Relaxed structures from a DFT study of Al on Hf's site in a stack of monoclinic HfO2(010) between Mo(110) electrodes

They can include metastable forms and reference structures, such as a clean host or a free molecule. Learned potentials proposed many of the starting structures, and made any amorphous part.

A periodic cell (AlHf55Mo75O112), relaxed in r2SCAN:
243
Lattice="10.59 0 0 -1.6816 10.0883 0 0.6864 0.2743 29.7696" pbc="T T T"
Mo 3.647 1.593 0.007
Mo 1.23 3.581 0.034
Mo 6.794 7.601 0.026
Mo 9.118 2.879 0.071
Mo 1.382 6.301 0.126
Mo 1.667 8.886 0.075
Mo 8.985 0.19 0.172
Mo 6.664 4.997 0.168
Mo 4.939 0.569 2.15
Mo 7.592 1.217 2.184
Mo -0.224 1.903 2.245
Mo 2.445 2.58 2.214
Mo 5.15 3.247 2.163
Mo 7.896 3.943 2.198
Mo -0.046 4.583 2.214
Mo 2.715 5.276 2.167
Mo 5.384 5.921 2.194
Mo 8.139 6.661 2.22
Mo 0.24 7.247 2.214
Mo 3.003 7.966 2.165
Mo 5.687 8.633 2.179
Mo 8.422 9.323 2.218
Mo 0.525 9.977 2.189
Mo 8.843 0.223 4.434
Mo 0.967 0.893 4.424
Mo 3.681 1.576 4.387
Mo 6.392 2.247 4.386
Mo 9.098 2.914 4.424
Mo 1.218 3.582 4.406
Mo 3.936 4.271 4.401
Mo 6.637 4.934 4.428
Mo 9.359 5.596 4.439
Mo 1.469 6.258 4.401
Mo 4.199 6.955 4.394
Mo 6.913 7.611 4.409
Mo -0.979 8.293 4.447
Mo 1.746 8.963 4.377
Mo 4.452 9.632 4.408
Mo 4.919 0.532 6.59
Mo 7.641 1.218 6.579
Mo 2.49 2.598 6.593
Mo 5.163 3.228 6.631
Mo 7.866 3.917 6.645
Mo -0.019 4.594 6.646
Mo 2.687 5.255 6.577
Mo 0.267 7.299 6.624
Mo 2.94 7.929 6.558
Mo 0.516 9.994 6.602
Mo 10.321 1.904 6.665
Mo 5.44 5.933 6.675
Mo 8.106 6.613 6.699
Mo 5.667 8.608 6.666
Mo 8.382 9.3 6.661
Mo 1.092 0.918 8.724
Mo 6.318 2.24 8.708
Mo 3.989 6.944 8.686
Mo 1.776 8.983 8.718
Mo 8.725 0.209 8.829
Mo 9.02 2.88 8.811
Mo 1.397 3.565 8.777
Mo 9.451 5.561 8.779
Mo -0.976 8.311 8.825
Mo 4.52 9.695 8.768
Mo 3.658 1.52 8.857
Mo 3.944 4.288 8.87
Mo 6.559 5.01 8.886
Mo 1.411 6.163 8.935
Mo 7.04 7.625 8.968
O 5.541 3.553 10.231
O 3.451 8.575 10.258
O 9.469 4.171 10.444
O 0.415 9.241 10.386
O 9.033 1.469 10.565
O 6.668 6.304 10.706
O 3.803 1.635 10.838
O 1.472 6.479 10.973
Hf 0.042 2.635 11.317
Hf 4.979 7.473 11.282
Hf -0.276 7.454 11.392
Hf 7.929 4.87 11.635
Hf 2.655 4.953 11.641
Al 5.192 2.536 11.727
Hf 2.149 9.858 11.699
Hf 7.466 9.889 11.778
O 0.272 0.83 12.285
O 5.55 0.863 12.338
O 4.414 5.869 12.309
O 9.646 5.877 12.417
O 6.629 3.468 12.634
O 1.374 3.554 12.643
O 6.049 8.541 12.672
O 4.044 3.451 12.825
O 0.774 8.524 12.836
O 8.689 8.476 12.797
O 9.323 3.428 12.884
O 3.383 8.49 12.887
O 2.881 0.842 13.244
O 8.167 0.842 13.234
O 7.179 5.879 13.28
O 1.952 5.851 13.384
Hf 0.138 4.875 13.895
Hf 5.437 4.863 13.86
Hf -0.541 9.878 13.866
Hf 4.715 9.884 13.856
Hf 2.775 2.592 14.294
Hf 8.065 2.601 14.295
Hf 2.026 7.646 14.336
Hf 7.304 7.625 14.303
O 1.012 1.566 14.891
O 6.303 1.553 14.921
O 0.151 6.637 14.934
O 5.43 6.646 14.887
O 4.186 3.996 15.344
O 8.708 9.031 15.328
O 1.531 3.976 15.424
O 6.823 3.996 15.397
O 9.483 4.003 15.372
O 3.418 9.049 15.383
O 6.072 9.016 15.4
O 0.762 9.037 15.451
O 3.657 1.579 15.837
O 8.962 1.571 15.82
O 8.111 6.609 15.849
O 2.823 6.621 15.905
Hf 0.138 2.598 16.456
Hf 5.428 2.597 16.455
Hf -0.687 7.647 16.479
Hf 4.612 7.636 16.476
Hf 2.848 4.845 16.907
Hf 8.14 4.845 16.9
Hf 2.033 9.902 16.912
Hf 7.323 9.901 16.886
O 10.771 0.841 17.512
O 5.468 0.858 17.541
O 4.638 5.872 17.524
O 9.908 5.885 17.537
O 1.429 3.461 17.938
O 6.726 3.462 17.924
O 5.891 8.51 17.934
O 4.079 3.462 18.033
O 9.374 3.454 18.012
O 0.6 8.505 17.952
O 3.247 8.512 18.045
O 8.532 8.509 18.012
O 2.826 0.843 18.438
O 8.112 0.838 18.417
O 7.266 5.885 18.433
O 1.986 5.881 18.45
Hf 0.208 4.855 19.06
Hf 5.503 4.851 19.065
Hf -0.629 9.9 19.056
Hf 4.663 9.894 19.064
Hf 2.791 2.597 19.505
Hf 8.092 2.591 19.486
Hf 1.949 7.637 19.508
Hf 7.24 7.636 19.49
O 1.026 1.565 20.111
O 6.324 1.556 20.135
O 0.177 6.61 20.122
O 5.463 6.607 20.127
O 9.509 3.987 20.515
O 8.664 9.022 20.51
O 1.574 3.991 20.624
O 4.22 3.987 20.555
O 6.867 3.983 20.61
O 0.719 9.03 20.626
O 3.372 9.028 20.551
O 6.013 9.018 20.628
O 3.665 1.571 21.048
O 8.98 1.554 20.998
O 8.111 6.599 21.023
O 2.817 6.604 21.058
Hf 0.156 2.608 21.648
Hf 5.453 2.597 21.657
Hf -0.716 7.643 21.65
Hf 4.586 7.624 21.678
Hf 8.152 4.845 22.087
Hf 2.875 4.853 22.118
Hf 2.008 9.889 22.093
Hf 7.298 9.892 22.069
O 5.465 0.846 22.726
O 10.77 0.826 22.675
O 4.654 5.866 22.736
O 9.932 5.867 22.686
O 6.76 3.448 23.123
O 9.394 3.43 23.133
O 1.478 3.478 23.131
O 0.553 8.518 23.14
O 3.199 8.502 23.232
O 5.838 8.494 23.169
O 8.489 8.484 23.167
O 4.12 3.463 23.257
O 8.107 0.795 23.607
O 2.889 0.793 23.683
O 2.027 5.895 23.688
O 7.296 5.879 23.669
Hf 0.216 4.88 24.229
Hf -0.702 9.904 24.24
Hf 5.542 4.83 24.292
Hf 4.597 9.903 24.261
Hf 2.855 2.57 24.684
Hf 8.175 2.559 24.652
Hf 1.856 7.666 24.71
Hf 7.19 7.662 24.684
O 1.084 1.604 25.169
O 0.094 6.647 25.247
O 6.419 1.507 25.359
O 5.413 6.592 25.352
O 9.53 4.004 25.57
O 8.529 9.069 25.641
O 6.939 3.893 25.781
O 4.313 4.035 25.833
O 3.238 9.06 25.771
O 1.624 3.935 25.899
O 0.567 8.987 25.872
O 5.879 8.988 25.889
O 9.246 1.495 26.094
O 3.883 1.674 26.248
O 2.694 6.653 26.332
O 7.996 6.686 26.306
Hf 4.452 7.66 26.803
Hf 0.352 2.561 26.896
Hf 9.734 7.69 26.869
Hf 5.697 2.566 26.99
Hf 8.298 4.83 27.161
Hf 2.97 4.853 27.203
Hf 1.563 10.146 27.239
Hf 6.998 10.061 27.222
O 1.498 1.012 27.61
O 10.041 5.834 27.637
O 7.199 1.314 27.92
O 9.356 3.266 27.928
O 4.543 5.99 28.059
O 6.659 4.091 28.292
O 8.509 9.047 28.311
O 4.952 0.326 28.404
Mo 1.703 1.28 29.643
Mo 10.055 6.007 29.632
Mo 5.036 9.971 29.568
Mo 4.559 4.477 29.674
Mo 4.976 7.282 29.726
Mo -0.296 8.563 29.72
Mo 7.17 2.483 29.763

A periodic cell (AlHf55Mo75O112), relaxed in r2SCAN:
243
Lattice="10.59 0 0 -1.6816 10.0883 0 0.6864 0.2743 29.7696" pbc="T T T"
Mo 3.638 1.592 0.002
Mo 1.223 3.582 0.03
Mo 6.786 7.599 0.025
Mo 9.115 2.879 0.071
Mo 1.382 6.295 0.124
Mo 1.663 8.883 0.074
Mo 8.971 0.186 0.172
Mo 6.662 4.995 0.17
Mo 4.934 0.564 2.149
Mo 7.587 1.217 2.189
Mo -0.226 1.897 2.243
Mo 2.442 2.579 2.21
Mo 5.141 3.244 2.162
Mo 7.891 3.94 2.198
Mo -0.054 4.58 2.216
Mo 2.706 5.274 2.168
Mo 5.382 5.919 2.196
Mo 8.131 6.659 2.217
Mo 0.236 7.244 2.212
Mo 2.998 7.964 2.165
Mo 5.679 8.633 2.183
Mo 8.416 9.32 2.214
Mo 0.525 9.975 2.193
Mo 8.84 0.221 4.434
Mo 0.963 0.885 4.415
Mo 3.682 1.577 4.395
Mo 6.391 2.244 4.39
Mo 9.091 2.909 4.426
Mo 1.217 3.577 4.402
Mo 3.934 4.263 4.397
Mo 6.63 4.932 4.422
Mo 9.357 5.593 4.441
Mo 1.468 6.254 4.398
Mo 4.19 6.945 4.397
Mo 6.905 7.612 4.406
Mo -0.985 8.284 4.434
Mo 1.744 8.958 4.386
Mo 4.443 9.631 4.411
Mo 4.926 0.54 6.603
Mo 7.626 1.236 6.604
Mo 2.497 2.587 6.588
Mo 5.186 3.25 6.65
Mo 7.863 3.915 6.645
Mo -0.009 4.585 6.64
Mo 2.699 5.252 6.587
Mo 0.268 7.288 6.628
Mo 2.926 7.934 6.573
Mo 0.489 9.966 6.593
Mo 10.324 1.895 6.665
Mo 5.432 5.945 6.658
Mo 8.107 6.61 6.677
Mo 5.648 8.61 6.656
Mo 8.383 9.305 6.658
Mo 3.998 6.929 8.689
Mo 8.716 0.179 8.814
Mo 1.118 0.928 8.776
Mo 3.63 1.477 8.752
Mo 6.335 2.278 8.801
Mo 9.072 2.859 8.758
Mo 1.396 3.549 8.777
Mo 9.462 5.568 8.774
Mo -0.944 8.307 8.802
Mo 1.783 9.036 8.798
Mo 4.534 9.676 8.779
Mo 3.943 4.284 8.863
Mo 6.597 5.032 8.876
Mo 1.413 6.169 8.922
Mo 7.037 7.622 8.915
O 4.57 2.619 10.138
O 3.509 8.501 10.267
O 9.456 4.179 10.41
O 0.386 9.163 10.431
O 9.115 1.459 10.49
O 6.766 3.506 10.532
O 6.767 6.3 10.683
O 1.466 6.475 10.972
Hf 5.097 7.418 11.218
Hf 0.058 2.665 11.3
Hf -0.302 7.406 11.387
Hf 2.687 4.973 11.634
Al 5.467 2.675 11.719
Hf 7.929 4.781 11.708
Hf 2.117 9.771 11.697
Hf 7.435 9.918 11.774
O 5.419 0.932 12.214
O 0.212 0.869 12.322
O 4.434 5.909 12.335
O 9.67 5.861 12.469
O 1.389 3.571 12.641
O 4.085 3.459 12.743
O 6.01 8.57 12.669
O 8.656 8.496 12.777
O 9.309 3.421 12.881
O 6.632 3.479 12.919
O 0.743 8.5 12.85
O 3.311 8.562 12.906
O 2.831 0.891 13.07
O 8.081 0.9 13.169
O 7.153 5.908 13.274
O 1.981 5.86 13.389
Hf -0.557 9.882 13.835
Hf 4.677 9.931 13.819
Hf 0.166 4.879 13.91
Hf 5.413 4.905 13.904
Hf 2.798 2.599 14.239
Hf 8.065 2.622 14.338
Hf 7.29 7.647 14.306
Hf 2.018 7.65 14.357
O 1.057 1.562 14.883
O 6.306 1.55 14.939
O 5.445 6.673 14.925
O 0.18 6.63 14.964
O 4.183 3.995 15.331
O 8.706 9.04 15.313
O 1.559 3.965 15.413
O 9.5 4.005 15.377
O 0.757 9.059 15.436
O 3.418 9.057 15.383
O 6.055 9.06 15.377
O 6.829 4.01 15.476
O 3.68 1.567 15.774
O 8.991 1.559 15.812
O 8.121 6.619 15.84
O 2.832 6.628 15.912
Hf 0.162 2.592 16.447
Hf 5.429 2.609 16.468
Hf -0.689 7.66 16.477
Hf 4.607 7.663 16.488
Hf 2.849 4.851 16.91
Hf 8.148 4.86 16.921
Hf 2.031 9.917 16.902
Hf 7.321 9.905 16.885
O 10.777 0.842 17.51
O 5.459 0.873 17.549
O 4.636 5.881 17.53
O 9.912 5.904 17.548
O 1.431 3.47 17.933
O 0.603 8.515 17.945
O 5.893 8.521 17.932
O 4.078 3.465 18.022
O 6.726 3.463 17.96
O 9.381 3.459 18.011
O 3.245 8.528 18.045
O 8.531 8.516 18.009
O 8.111 0.849 18.41
O 2.821 0.861 18.42
O 1.988 5.887 18.45
O 7.266 5.897 18.437
Hf 0.211 4.861 19.061
Hf 5.503 4.86 19.07
Hf -0.625 9.905 19.055
Hf 4.665 9.906 19.069
Hf 2.793 2.603 19.507
Hf 8.096 2.601 19.489
Hf 1.952 7.644 19.509
Hf 7.244 7.647 19.497
O 1.032 1.57 20.111
O 6.332 1.56 20.144
O 0.183 6.617 20.125
O 5.469 6.616 20.132
O 9.512 3.994 20.516
O 8.669 9.028 20.509
O 1.577 3.996 20.622
O 4.222 3.991 20.551
O 6.869 3.991 20.62
O 0.724 9.039 20.622
O 3.376 9.033 20.551
O 6.017 9.028 20.627
O 3.671 1.574 21.042
O 8.986 1.558 20.998
O 8.116 6.605 21.024
O 2.822 6.609 21.055
Hf 0.158 2.613 21.649
Hf 5.456 2.604 21.662
Hf -0.712 7.648 21.653
Hf 4.589 7.631 21.681
Hf 2.877 4.86 22.12
Hf 8.155 4.851 22.093
Hf 2.012 9.895 22.096
Hf 7.302 9.9 22.073
O 10.773 0.831 22.676
O 5.466 0.851 22.728
O 4.656 5.871 22.737
O 9.935 5.873 22.688
O 9.396 3.434 23.134
O 1.48 3.483 23.129
O 6.762 3.453 23.129
O 0.557 8.524 23.139
O 3.201 8.506 23.231
O 5.841 8.499 23.17
O 8.492 8.489 23.168
O 4.121 3.468 23.254
O 8.109 0.801 23.608
O 2.89 0.8 23.681
O 2.029 5.901 23.686
O 7.297 5.885 23.67
Hf 0.219 4.883 24.233
Hf -0.699 9.91 24.243
Hf 5.544 4.834 24.296
Hf 4.599 9.908 24.264
Hf 2.858 2.576 24.686
Hf 8.177 2.565 24.657
Hf 1.86 7.67 24.713
Hf 7.193 7.667 24.688
O 1.087 1.61 25.17
O 0.098 6.651 25.249
O 6.419 1.513 25.358
O 5.416 6.596 25.354
O 9.53 4.011 25.571
O 8.532 9.073 25.643
O 6.94 3.899 25.785
O 4.313 4.036 25.83
O 3.242 9.062 25.769
O 1.624 3.942 25.895
O 0.569 8.991 25.872
O 5.881 8.992 25.89
O 9.248 1.498 26.092
O 3.883 1.676 26.247
O 2.698 6.655 26.33
O 8 6.689 26.305
Hf 4.454 7.664 26.806
Hf 0.352 2.569 26.899
Hf 9.737 7.691 26.871
Hf 5.696 2.569 26.993
Hf 8.295 4.834 27.17
Hf 2.969 4.855 27.206
Hf 7.001 10.066 27.224
Hf 1.556 10.154 27.243
O 1.486 1.01 27.609
O 10.041 5.837 27.641
O 7.197 1.315 27.917
O 9.351 3.267 27.925
O 4.54 5.992 28.06
O 6.649 4.091 28.296
O 8.508 9.041 28.314
O 4.949 0.324 28.404
Mo 1.699 1.281 29.644
Mo 10.052 6.001 29.64
Mo 5.034 9.972 29.567
Mo 4.565 4.467 29.672
Mo 4.971 7.282 29.729
Mo -0.301 8.569 29.723
Mo 7.17 2.479 29.765
